Relaxed structures: Sr5BiAs2

In Sr5BiAs2, one As atom in 8 was replaced by Si or Ni. All runs used one cell of 32 atoms, in which the atoms and the lattice relaxed.

Si substituting for As in Sr5BiAs2 (Fmmm), 1 in 8, relaxed in r2SCAN:
{"group": "Cmm2", "cell": {"a": 12.214, "b": 14.885, "c": 12.152}, "sites": [["As", "2a", 0, 0, 0.0943], ["As", "2a", 0, 0, 0.4057], ["As", "2b", 0, 0.5, 0.5942], ["As", "4d", 0.1546, 0, 0.749], ["As", "4d", 0.1572, 0.5, 0.252], ["Bi", "4c", 0.25, 0.25, 0.0021], ["Bi", "4c", 0.25, 0.25, 0.4991], ["Si", "2b", 0, 0.5, 0.9035], ["Sr", "4d", 0.2481, 0.5, 0.9993], ["Sr", "4d", 0.2498, 0.5, 0.5006], ["Sr", "4e", 0, 0.1317, 0.5961], ["Sr", "4e", 0, 0.1324, 0.9044], ["Sr", "4e", 0, 0.3693, 0.4018], ["Sr", "4e", 0, 0.3694, 0.0952], ["Sr", "8f", 0.1534, 0.1319, 0.2493], ["Sr", "8f", 0.1538, 0.3684, 0.7516]]}

Si substituting for As in Sr5BiAs2 (Fmmm), 1 in 8, relaxed in PBEsol:
{"group": "Cmm2", "cell": {"a": 12.06, "b": 14.643, "c": 11.991}, "sites": [["As", "2a", 0, 0, 0.0958], ["As", "2a", 0, 0, 0.4042], ["As", "2b", 0, 0.5, 0.5968], ["As", "4d", 0.153, 0, 0.7492], ["As", "4d", 0.1558, 0.5, 0.2518], ["Bi", "4c", 0.25, 0.25, 0.0017], ["Bi", "4c", 0.25, 0.25, 0.4993], ["Si", "2b", 0, 0.5, 0.9013], ["Sr", "4d", 0.2484, 0.5, 0.9991], ["Sr", "4d", 0.2499, 0.5, 0.5006], ["Sr", "4e", 0, 0.133, 0.5954], ["Sr", "4e", 0, 0.1336, 0.905], ["Sr", "4e", 0, 0.3684, 0.4025], ["Sr", "4e", 0, 0.3686, 0.0948], ["Sr", "8f", 0.1538, 0.1332, 0.2493], ["Sr", "8f", 0.1547, 0.367, 0.7514]]}

Si substituting for As in Sr5BiAs2 (Fmmm), 1 in 8, relaxed in HSE06:
{"group": "Cmm2", "cell": {"a": 12.208, "b": 14.906, "c": 12.162}, "sites": [["As", "2a", 0, 0, 0.0947], ["As", "2a", 0, 0, 0.4053], ["As", "2b", 0, 0.5, 0.5939], ["As", "4d", 0.1541, 0, 0.749], ["As", "4d", 0.1568, 0.5, 0.2521], ["Bi", "4c", 0.25, 0.25, 0.0021], ["Bi", "4c", 0.25, 0.25, 0.4992], ["Si", "2b", 0, 0.5, 0.9033], ["Sr", "4d", 0.2477, 0.5, 0.9993], ["Sr", "4d", 0.2496, 0.5, 0.5006], ["Sr", "4e", 0, 0.1315, 0.5955], ["Sr", "4e", 0, 0.1321, 0.905], ["Sr", "4e", 0, 0.3695, 0.4022], ["Sr", "4e", 0, 0.3696, 0.0943], ["Sr", "8f", 0.1539, 0.369, 0.7517], ["Sr", "8f", 0.154, 0.1316, 0.2494]]}

Ni substituting for As in Sr5BiAs2 (Fmmm), 1 in 8, spin-polarized, relaxed in r2SCAN:
{"group": "Cmm2", "cell": {"a": 12.228, "b": 14.825, "c": 12.003}, "sites": [["As", "2a", 0, 0, 0.0941], ["As", "2a", 0, 0, 0.4076], ["As", "2b", 0, 0.5, 0.6102], ["As", "4d", 0.1565, 0.5, 0.2506], ["As", "4d", 0.1576, 0, 0.7524], ["Bi", "4c", 0.25, 0.25, 0.0032], ["Bi", "4c", 0.25, 0.25, 0.4992], ["Ni", "2b", 0, 0.5, 0.883], ["Sr", "4d", 0.2488, 0, 0.5021], ["Sr", "4d", 0.2496, 0, 0.9997], ["Sr", "4e", 0, 0.1329, 0.5992], ["Sr", "4e", 0, 0.1347, 0.9039], ["Sr", "4e", 0, 0.3686, 0.4018], ["Sr", "4e", 0, 0.3694, 0.0888], ["Sr", "8f", 0.1513, 0.1339, 0.2501], ["Sr", "8f", 0.1537, 0.3618, 0.7506]]}

Ni substituting for As in Sr5BiAs2 (Fmmm), 1 in 8, spin-polarized, relaxed in PBEsol:
{"group": "Cmm2", "cell": {"a": 12.102, "b": 14.645, "c": 11.804}, "sites": [["As", "2a", 0, 0, 0.0969], ["As", "2a", 0, 0, 0.4058], ["As", "2b", 0, 0.5, 0.6175], ["As", "4d", 0.1538, 0, 0.752], ["As", "4d", 0.1548, 0.5, 0.2507], ["Bi", "4c", 0.25, 0.25, 0.003], ["Bi", "4c", 0.25, 0.25, 0.5001], ["Ni", "2b", 0, 0.5, 0.8669], ["Sr", "4d", 0.2479, 0, 0.9998], ["Sr", "4d", 0.2484, 0, 0.5026], ["Sr", "4e", 0, 0.134, 0.5973], ["Sr", "4e", 0, 0.1347, 0.9055], ["Sr", "4e", 0, 0.3687, 0.4044], ["Sr", "4e", 0, 0.3705, 0.086], ["Sr", "8f", 0.1525, 0.135, 0.2507], ["Sr", "8f", 0.156, 0.3622, 0.7518]]}

Ni substituting for As in Sr5BiAs2 (Fmmm), 1 in 8, spin-polarized, relaxed in HSE06:
{"group": "Cmm2", "cell": {"a": 12.236, "b": 14.86, "c": 11.994}, "sites": [["As", "2a", 0, 0, 0.0948], ["As", "2a", 0, 0, 0.4072], ["As", "2b", 0, 0.5, 0.6111], ["As", "4d", 0.156, 0.5, 0.2505], ["As", "4d", 0.1572, 0, 0.7525], ["Bi", "4c", 0.25, 0.25, 0.0035], ["Bi", "4c", 0.25, 0.25, 0.4992], ["Ni", "2b", 0, 0.5, 0.8782], ["Sr", "4d", 0.2481, 0, 0.0002], ["Sr", "4d", 0.2488, 0, 0.5024], ["Sr", "4e", 0, 0.1327, 0.5984], ["Sr", "4e", 0, 0.1348, 0.9044], ["Sr", "4e", 0, 0.3688, 0.4028], ["Sr", "4e", 0, 0.3696, 0.0877], ["Sr", "8f", 0.1519, 0.1338, 0.2507], ["Sr", "8f", 0.1545, 0.3618, 0.7506]]}
